Relaxed surfaces of NaRhSSe (R3m)

Miller indices refer to the conventional cell with roughly a = 3.6 Å, c = 19.2 Å. A slab's termination, or an adsorbate's site, needn't be the most stable one. Unless it was free, the lattice is the bulk crystal's, which may come from another functional.

A (10-14) slab (6 Na, 6 Rh, 6 S and 6 Se atoms), relaxed in r2SCAN+rVV10 with the first 8 atoms held:
24
Lattice="3.6802 0 0 0 7.6647 0 0 0 28.484" pbc="T T F"
S 0 0.357 12.715
Na 1.84 5.933 12.829
Rh 1.84 1.925 12.947
Se 0 3.586 13.117
S 1.84 2.124 15.367
Na 0 0.036 15.482
Rh 0 3.692 15.599
Se 1.84 5.353 15.769
Na 1.84 2.44 7.482
S 0 4.518 7.518
Se 0 0.032 7.768
Rh 1.84 6.009 7.775
S 1.84 6.298 10.032
Na 0 4.13 10.202
Rh 0 0.135 10.296
Se 1.84 1.81 10.456
S 0 3.873 18.017
Na 1.84 1.804 18.241
Rh 1.84 5.452 18.253
Se 0 7.066 18.449
S 1.84 5.581 20.68
Rh 0 7.15 20.814
Na 0 3.457 20.933
Se 1.84 1.106 21.075

A (11-20) slab (7 Na, 7 Rh, 7 S and 7 Se atoms), relaxed in r2SCAN+rVV10:
28
Lattice="6.3744 0 0 2.1248 6.3788 0 0 0 25.8607" pbc="T T F"
Na 0.035 0.027 7.249
Se 6.261 4.26 7.383
S 2.168 1.845 7.465
Rh 4.196 2.938 7.63
Rh 1.047 3.021 9.239
Na 5.346 6.376 9.156
S 5.356 1.901 9.259
Se 3.144 4.303 9.251
Na 6.391 0.075 11.116
S 2.144 1.84 11.096
Rh 4.26 3.04 11.094
Se 6.385 4.359 11.104
Na 3.201 0.052 12.93
S 5.322 1.888 12.93
Rh 1.073 3.037 12.93
Se 3.18 4.322 12.93
Na 6.391 0.075 14.745
S 2.144 1.84 14.765
Rh 4.26 3.04 14.767
Se 6.385 4.359 14.757
S 5.356 1.901 16.601
Rh 1.047 3.021 16.621
Se 3.144 4.303 16.61
Na 5.346 6.376 16.704
Rh 4.196 2.938 18.231
S 2.168 1.845 18.396
Se 6.261 4.26 18.478
Na 0.035 0.027 18.612

A (0001) slab (4 Na, 4 Rh, 4 S and 4 Se atoms), relaxed in r2SCAN+rVV10 with the first 6 atoms held:
16
Lattice="3.6802 0 0 0 6.3744 0 0 0 27.5776" pbc="T T F"
Se 0 0 11.676
Se 1.84 3.187 11.676
Na 0 2.125 13.789
Na 1.84 5.312 13.789
S 1.84 1.062 15.59
S 0 4.25 15.59
Na 0 0.004 7.729
S 0 2.149 9.209
S 1.84 5.286 9.224
Rh 1.84 1.069 10.382
Rh 0 4.242 10.388
Rh 1.84 3.192 16.765
Rh 0 6.368 16.78
Se 0 2.146 18.037
Se 1.84 5.289 18.065
Na 1.84 1.066 19.732

A (10-17) slab (14 Na, 14 Rh, 14 S and 14 Se atoms), relaxed in r2SCAN+rVV10 with the first 22 atoms held:
56
Lattice="7.3605 0 0 -1.8401 9.7977 0 0 0 29.3452" pbc="T T F"
Se 1.84 2.684 12.472
Se 5.52 2.684 12.472
Rh 0 1.039 12.758
Rh 3.68 1.039 12.758
S 0 9.264 12.96
S 3.68 9.264 12.96
Na 1.84 7.285 13.635
Na 5.52 7.285 13.635
Se 0 5.104 14.547
Se 3.68 5.104 14.547
Rh 1.84 3.458 14.833
Rh 5.52 3.458 14.833
S 0 1.886 15.035
S 3.68 1.886 15.035
Na 0 9.705 15.71
Na 3.68 9.705 15.71
Se 1.84 7.523 16.622
Se 5.52 7.523 16.622
Rh 0 5.878 16.908
Rh 3.68 5.878 16.908
S 1.84 4.305 17.11
S 5.52 4.305 17.11
Na 5.522 9.456 7.557
Se 0.017 7.548 8.297
Se 3.664 7.548 8.303
Rh 1.841 5.945 8.77
Rh 5.52 5.956 8.77
S 0.004 4.426 8.903
S 3.677 4.447 8.92
Na 1.871 2.525 9.572
Na 5.491 2.53 9.574
Se -0.001 0.274 10.365
Se 3.681 0.267 10.377
Rh 0.005 8.4 10.679
Rh 3.675 8.4 10.682
S 1.839 6.889 10.848
S 5.522 6.883 10.845
Na -0.002 4.851 11.603
Na 3.682 4.862 11.622
Na 3.678 2.34 17.871
Na 0.002 2.353 17.893
Se 1.839 0.105 18.713
Se 5.522 0.101 18.719
Rh 1.846 8.3 18.983
Rh 5.514 8.299 18.985
S 0.001 6.692 19.212
S 3.679 6.703 19.188
Na 1.877 4.652 19.906
Na 5.484 4.656 19.908
Se 3.685 2.541 20.783
Se -0.005 2.559 20.795
Rh 1.84 0.897 20.938
Rh 5.521 0.901 20.947
S 1.854 9.175 21.248
S 5.507 9.175 21.253
Na 0 7.416 21.908

A (0001) slab (6 Na, 6 Rh, 6 S and 6 Se atoms), relaxed in r2SCAN+rVV10 with the first 9 atoms held:
24
Lattice="6.3744 0 0 3.1872 5.5204 0 0 0 27.5776" pbc="T T F"
Se 0 0 11.676
Se 3.187 1.84 11.676
Se 6.374 3.68 11.676
Na 2.125 0 13.789
Na 5.312 1.84 13.789
Na 2.125 3.68 13.789
S 4.25 0 15.59
S 1.062 1.84 15.59
S 4.25 3.68 15.59
Na 3.187 1.839 7.7
Na 3.187 5.52 7.7
S 5.327 1.867 9.208
S 8.468 3.68 9.208
S 5.327 5.494 9.208
Rh 4.256 0.01 10.381
Rh 1.069 1.83 10.381
Rh 4.238 3.68 10.381
Rh 6.361 0 16.766
Rh 3.194 1.829 16.766
Rh 6.381 3.692 16.765
Se 2.098 0 18.049
Se 5.326 1.864 18.049
Se 2.138 3.657 18.049
Na 4.25 0 19.781
